Relaxed structures: Fm-3m TiN(100) on Pm-3m BaNbO3(100)

2 cells of TiN(100) on 1 of BaNbO3(100), with [010] along [010]; the film is strained by −3.4% and −3.4% in the plane and +1.3% along its normal. The learned potential PET-MAD placed the film on the substrate, for up to three pairs of terminations. DFT then relaxed up to 6 Å on each side of the interface, with the rest of the substrate held and the rest of the film rigid, and the same atoms of each slab alone.

The interface (3 Ba, 12 N, 3 Nb, 9 O and 12 Ti atoms), relaxed in r2SCAN+rVV10:
39
Lattice="4.0871 0 0 0 4.0871 0 0 0 38.4" pbc="T T F"
O 2.041 2.039 7.645
Ba 0.006 4.086 7.73
O 0 2.042 9.658
Nb 2.043 2.041 9.659
O 2.045 4.084 9.658
O 2.043 2.043 11.71
Ba 4.085 4.083 11.744
O 4.086 2.042 13.75
O 2.043 4.086 13.75
Nb 2.043 2.042 13.752
O 2.043 2.042 15.778
Ba 0 4.086 15.808
O 0 2.043 17.816
Nb 2.044 2.043 17.849
O 2.043 4.087 17.816
Ti 2.044 0 19.936
Ti 0 2.043 19.936
N 0 0 20.041
N 2.044 2.044 20.043
N 2.044 0 22.109
N 0 2.044 22.109
Ti 0 0 22.186
Ti 2.044 2.044 22.235
Ti 2.044 0 24.282
Ti 0 2.044 24.282
N 2.044 2.043 24.35
N 0 0 24.353
Ti 0 0 26.491
N 0.001 2.042 26.46
Ti 2.043 2.043 26.491
N 2.044 4.086 26.46
N 2.042 2.041 28.614
Ti 4.084 2.041 28.593
Ti 2.04 4.084 28.593
N 4.085 4.084 28.614
Ti 2.042 2.041 30.628
Ti 4.086 4.085 30.628
N 4.086 2.043 30.85
N 2.043 4.086 30.85

The slab of Pm-3m BaNbO3(100) alone (3 Ba, 3 Nb and 9 O atoms), relaxed in r2SCAN+rVV10:
15
Lattice="4.0871 0 0 0 4.0871 0 0 0 24" pbc="T T F"
O 2.041 2.039 6.908
Ba 0.006 4.086 6.993
O 0 2.042 8.922
Nb 2.043 2.041 8.922
O 2.045 4.084 8.921
O 2.043 2.043 10.973
Ba 4.085 4.083 11.007
Nb 2.042 2.042 13.034
O 4.086 2.042 13.028
O 2.042 4.086 13.028
O 2.042 2.042 15.081
Ba 4.085 4.086 15.113
Nb 2.041 2.043 17.005
O 4.086 2.043 17.085
O 2.042 4.086 17.085

The strained slab of Fm-3m TiN(100) alone (12 N and 12 Ti atoms), relaxed in r2SCAN+rVV10:
24
Lattice="4.0871 0 0 0 4.0871 0 0 0 24" pbc="T T F"
N 0.004 0.002 6.572
N 2.048 2.046 6.572
Ti 2.048 0.002 6.755
Ti 0.004 2.046 6.755
N 2.048 0.002 8.739
N 0.004 2.046 8.739
Ti 0.004 0.002 8.844
Ti 2.048 2.046 8.844
Ti 2.048 0.002 10.882
Ti 0.004 2.046 10.882
N 0.004 0.002 10.971
N 2.048 2.046 10.971
Ti 0.004 0.003 13.087
N 2.048 0.002 13.057
N 0.005 2.045 13.057
Ti 2.048 2.046 13.087
N 0.003 0 15.21
Ti 2.045 0 15.189
Ti 0.001 2.044 15.189
N 2.046 2.043 15.21
Ti 0.003 0 17.224
Ti 2.047 2.044 17.224
N 2.047 0.002 17.447
N 0.004 2.046 17.447
